Relaxed structures from a DFT study of BO adsorbed on Mo(111)

They can include metastable forms and reference structures, such as a clean host or a free molecule. Learned potentials proposed many of the starting structures, and made any amorphous part.

A slab (BMo84O), relaxed in rev-vdW-DF2 with the first 42 atoms held:
86
Lattice="11.7814 0 0 -5.8907 10.203 0 0 0 25" pbc="T T F"
Mo 9.257 0.486 6
Mo 1.683 1.943 6
Mo 5.891 3.401 6
Mo -1.683 4.859 6
Mo 2.525 6.316 6
Mo 6.732 7.774 6
Mo -0.841 9.231 6
Mo 6.732 0.972 6.909
Mo -0.841 2.429 6.909
Mo 3.366 3.887 6.909
Mo 7.574 5.344 6.909
Mo 0 6.802 6.909
Mo 4.208 8.26 6.909
Mo -3.366 9.717 6.909
Mo 0 0 7.818
Mo 4.208 1.458 7.818
Mo 8.415 2.915 7.818
Mo 0.842 4.373 7.818
Mo 5.049 5.83 7.818
Mo -2.525 7.288 7.818
Mo 1.683 8.745 7.818
Mo 9.257 0.486 8.727
Mo 1.683 1.943 8.727
Mo 5.891 3.401 8.727
Mo -1.683 4.859 8.727
Mo 2.525 6.316 8.727
Mo 6.732 7.774 8.727
Mo -0.841 9.231 8.727
Mo 6.732 0.972 9.636
Mo -0.841 2.429 9.636
Mo 3.366 3.887 9.636
Mo 7.574 5.344 9.636
Mo 0 6.802 9.636
Mo 4.208 8.26 9.636
Mo -3.366 9.717 9.636
Mo 0 0 10.545
Mo 4.208 1.458 10.545
Mo 8.415 2.915 10.545
Mo 0.842 4.373 10.545
Mo 5.049 5.83 10.545
Mo -2.525 7.288 10.545
Mo 1.683 8.745 10.545
Mo 9.255 0.486 11.417
Mo 1.687 1.945 11.471
Mo 5.889 3.404 11.472
Mo -1.681 4.863 11.469
Mo 2.523 6.316 11.471
Mo 6.735 7.773 11.476
Mo -0.846 9.231 11.473
Mo 6.712 0.969 12.375
Mo -0.831 2.439 12.374
Mo 3.363 3.88 12.408
Mo 7.571 5.342 12.417
Mo 0.001 6.797 12.413
Mo 4.216 8.241 12.382
Mo -3.366 9.717 12.417
Mo 4.213 1.449 13.311
Mo 8.412 2.92 13.282
Mo 0.822 4.366 13.309
Mo 5.039 5.84 13.305
Mo -2.518 7.292 13.309
Mo 1.677 8.74 13.294
Mo 5.891 10.195 13.296
Mo 9.252 0.484 14.03
Mo 1.674 1.929 14.296
Mo 5.892 3.403 14.303
Mo -1.704 4.854 14.296
Mo 2.507 6.319 14.284
Mo 6.735 7.783 14.295
Mo -0.826 9.225 14.303
Mo -0.858 2.404 15.048
Mo 3.352 3.882 15.028
Mo 7.563 5.365 15.041
Mo 6.749 0.963 15.05
Mo 0.011 6.809 15.05
Mo 4.209 8.232 15.061
Mo -3.384 9.72 15.053
Mo 11.644 0.01 15.782
Mo 4.194 1.452 15.763
Mo 8.439 2.812 15.766
Mo 0.829 4.374 15.762
Mo 5.042 5.798 15.762
Mo -2.516 7.287 15.757
Mo 1.774 8.825 15.783
B 9.179 0.686 16.302
O 3.703 9.706 16.891

A slab (BMo84O), relaxed in rev-vdW-DF2 with the first 42 atoms held:
86
Lattice="11.7814 0 0 -5.8907 10.203 0 0 0 25" pbc="T T F"
Mo 9.257 0.486 6
Mo 1.683 1.943 6
Mo 5.891 3.401 6
Mo -1.683 4.859 6
Mo 2.525 6.316 6
Mo 6.732 7.774 6
Mo -0.841 9.231 6
Mo 6.732 0.972 6.909
Mo -0.841 2.429 6.909
Mo 3.366 3.887 6.909
Mo 7.574 5.344 6.909
Mo 0 6.802 6.909
Mo 4.208 8.26 6.909
Mo -3.366 9.717 6.909
Mo 0 0 7.818
Mo 4.208 1.458 7.818
Mo 8.415 2.915 7.818
Mo 0.842 4.373 7.818
Mo 5.049 5.83 7.818
Mo -2.525 7.288 7.818
Mo 1.683 8.745 7.818
Mo 9.257 0.486 8.727
Mo 1.683 1.943 8.727
Mo 5.891 3.401 8.727
Mo -1.683 4.859 8.727
Mo 2.525 6.316 8.727
Mo 6.732 7.774 8.727
Mo -0.841 9.231 8.727
Mo 6.732 0.972 9.636
Mo -0.841 2.429 9.636
Mo 3.366 3.887 9.636
Mo 7.574 5.344 9.636
Mo 0 6.802 9.636
Mo 4.208 8.26 9.636
Mo -3.366 9.717 9.636
Mo 0 0 10.545
Mo 4.208 1.458 10.545
Mo 8.415 2.915 10.545
Mo 0.842 4.373 10.545
Mo 5.049 5.83 10.545
Mo -2.525 7.288 10.545
Mo 1.683 8.745 10.545
Mo 9.258 0.484 11.466
Mo 1.679 1.946 11.469
Mo 5.889 3.398 11.465
Mo -1.683 4.858 11.463
Mo 2.525 6.321 11.467
Mo 6.734 7.776 11.467
Mo -0.838 9.232 11.464
Mo 6.736 0.965 12.404
Mo -0.844 2.423 12.405
Mo 3.363 3.883 12.391
Mo 7.576 5.352 12.369
Mo 0 6.803 12.403
Mo 4.204 8.253 12.408
Mo -3.368 9.71 12.401
Mo 4.197 1.449 13.289
Mo 8.41 2.916 13.287
Mo 0.842 4.374 13.288
Mo 5.049 5.834 13.271
Mo -2.53 7.29 13.287
Mo 1.683 8.757 13.299
Mo 5.877 10.192 13.298
Mo 5.87 3.407 14.224
Mo 9.253 0.5 14.296
Mo 1.66 1.934 14.279
Mo -1.662 4.844 14.272
Mo 2.554 6.327 14.286
Mo 6.689 7.749 14.288
Mo -0.848 9.235 14.293
Mo 6.716 0.985 15.043
Mo -0.835 2.421 15.034
Mo 3.356 3.888 15.004
Mo 7.592 5.365 15.007
Mo 0.001 6.797 15.016
Mo 4.192 8.246 15.046
Mo -3.381 9.707 15.02
Mo 4.169 1.435 15.744
Mo 0.844 4.379 15.74
Mo -2.511 7.295 15.742
Mo 1.676 8.752 15.75
Mo 5.884 10.193 15.747
Mo 8.347 2.967 15.774
Mo 5.038 5.724 15.868
B 6.541 4.049 16.677
O 5.643 4.578 17.486

A slab (BMo84O), relaxed in rev-vdW-DF2 with the first 42 atoms held:
86
Lattice="11.7814 0 0 -5.8907 10.203 0 0 0 25" pbc="T T F"
Mo 9.257 0.486 6
Mo 1.683 1.943 6
Mo 5.891 3.401 6
Mo -1.683 4.859 6
Mo 2.525 6.316 6
Mo 6.732 7.774 6
Mo -0.841 9.231 6
Mo 6.732 0.972 6.909
Mo -0.841 2.429 6.909
Mo 3.366 3.887 6.909
Mo 7.574 5.344 6.909
Mo 0 6.802 6.909
Mo 4.208 8.26 6.909
Mo -3.366 9.717 6.909
Mo 0 0 7.818
Mo 4.208 1.458 7.818
Mo 8.415 2.915 7.818
Mo 0.842 4.373 7.818
Mo 5.049 5.83 7.818
Mo -2.525 7.288 7.818
Mo 1.683 8.745 7.818
Mo 9.257 0.486 8.727
Mo 1.683 1.943 8.727
Mo 5.891 3.401 8.727
Mo -1.683 4.859 8.727
Mo 2.525 6.316 8.727
Mo 6.732 7.774 8.727
Mo -0.841 9.231 8.727
Mo 6.732 0.972 9.636
Mo -0.841 2.429 9.636
Mo 3.366 3.887 9.636
Mo 7.574 5.344 9.636
Mo 0 6.802 9.636
Mo 4.208 8.26 9.636
Mo -3.366 9.717 9.636
Mo 0 0 10.545
Mo 4.208 1.458 10.545
Mo 8.415 2.915 10.545
Mo 0.842 4.373 10.545
Mo 5.049 5.83 10.545
Mo -2.525 7.288 10.545
Mo 1.683 8.745 10.545
Mo 9.259 0.487 11.464
Mo 1.679 1.942 11.467
Mo 5.891 3.405 11.462
Mo -1.683 4.858 11.465
Mo 2.522 6.316 11.466
Mo 6.738 7.775 11.468
Mo -0.843 9.229 11.466
Mo 6.728 0.956 12.371
Mo -0.842 2.428 12.407
Mo 3.36 3.88 12.39
Mo 7.579 5.34 12.401
Mo -0.007 6.801 12.406
Mo 4.209 8.257 12.398
Mo -3.366 9.713 12.411
Mo 4.203 1.451 13.273
Mo 8.409 2.911 13.285
Mo 0.837 4.372 13.289
Mo 5.04 5.837 13.287
Mo -2.536 7.284 13.3
Mo 1.676 8.749 13.285
Mo -5.889 10.198 13.298
Mo 5.867 3.395 14.218
Mo 9.277 0.494 14.275
Mo 1.706 1.922 14.288
Mo -1.688 4.846 14.296
Mo 2.504 6.335 14.277
Mo 6.719 7.757 14.294
Mo -0.878 9.253 14.291
Mo 6.734 0.942 15.007
Mo -0.825 2.427 15.028
Mo 3.351 3.884 15.001
Mo 7.554 5.327 15.039
Mo -0.014 6.812 15.022
Mo 4.198 8.26 15.023
Mo -3.373 9.724 15.047
Mo 0.833 4.376 15.739
Mo 5.011 5.842 15.739
Mo -2.533 7.267 15.747
Mo 1.687 8.736 15.746
Mo 5.892 10.194 15.749
Mo 8.334 2.892 15.773
Mo 4.237 1.549 15.871
B 6.254 2.55 16.677
O 5.22 2.401 17.482

A slab (BMo84O), relaxed in rev-vdW-DF2 with the first 42 atoms held:
86
Lattice="11.7814 0 0 -5.8907 10.203 0 0 0 25" pbc="T T F"
Mo 9.257 0.486 6
Mo 1.683 1.943 6
Mo 5.891 3.401 6
Mo -1.683 4.859 6
Mo 2.525 6.316 6
Mo 6.732 7.774 6
Mo -0.841 9.231 6
Mo 6.732 0.972 6.909
Mo -0.841 2.429 6.909
Mo 3.366 3.887 6.909
Mo 7.574 5.344 6.909
Mo 0 6.802 6.909
Mo 4.208 8.26 6.909
Mo -3.366 9.717 6.909
Mo 0 0 7.818
Mo 4.208 1.458 7.818
Mo 8.415 2.915 7.818
Mo 0.842 4.373 7.818
Mo 5.049 5.83 7.818
Mo -2.525 7.288 7.818
Mo 1.683 8.745 7.818
Mo 9.257 0.486 8.727
Mo 1.683 1.943 8.727
Mo 5.891 3.401 8.727
Mo -1.683 4.859 8.727
Mo 2.525 6.316 8.727
Mo 6.732 7.774 8.727
Mo -0.841 9.231 8.727
Mo 6.732 0.972 9.636
Mo -0.841 2.429 9.636
Mo 3.366 3.887 9.636
Mo 7.574 5.344 9.636
Mo 0 6.802 9.636
Mo 4.208 8.26 9.636
Mo -3.366 9.717 9.636
Mo 0 0 10.545
Mo 4.208 1.458 10.545
Mo 8.415 2.915 10.545
Mo 0.842 4.373 10.545
Mo 5.049 5.83 10.545
Mo -2.525 7.288 10.545
Mo 1.683 8.745 10.545
Mo 9.257 0.482 11.468
Mo 1.68 1.944 11.467
Mo 5.893 3.403 11.462
Mo -1.685 4.86 11.463
Mo 2.525 6.318 11.466
Mo 6.734 7.775 11.466
Mo -0.846 9.229 11.467
Mo 6.733 0.966 12.388
Mo -0.839 2.426 12.4
Mo 3.351 3.879 12.372
Mo 7.572 5.347 12.403
Mo -0.005 6.796 12.403
Mo 4.208 8.254 12.408
Mo -3.365 9.711 12.407
Mo 4.198 1.457 13.27
Mo 8.42 2.911 13.29
Mo 0.836 4.368 13.289
Mo 5.043 5.827 13.286
Mo -2.541 7.284 13.299
Mo 1.673 8.748 13.287
Mo -5.883 10.199 13.299
Mo 5.887 3.38 14.218
Mo 9.269 0.474 14.282
Mo 1.711 1.92 14.289
Mo -1.691 4.854 14.289
Mo 2.517 6.34 14.28
Mo 6.709 7.766 14.299
Mo -0.874 9.252 14.286
Mo 6.727 0.961 15.002
Mo -0.838 2.424 15.022
Mo 3.328 3.889 15.007
Mo 7.564 5.324 15.041
Mo -0.007 6.802 15.016
Mo 4.195 8.272 15.035
Mo -3.358 9.711 15.042
Mo 8.434 2.895 15.744
Mo 0.814 4.38 15.747
Mo -2.544 7.285 15.75
Mo 1.658 8.75 15.739
Mo 5.889 10.201 15.749
Mo 5.028 5.749 15.768
Mo 4.288 1.503 15.867
B 5.001 3.641 16.666
O 4.995 2.599 17.477
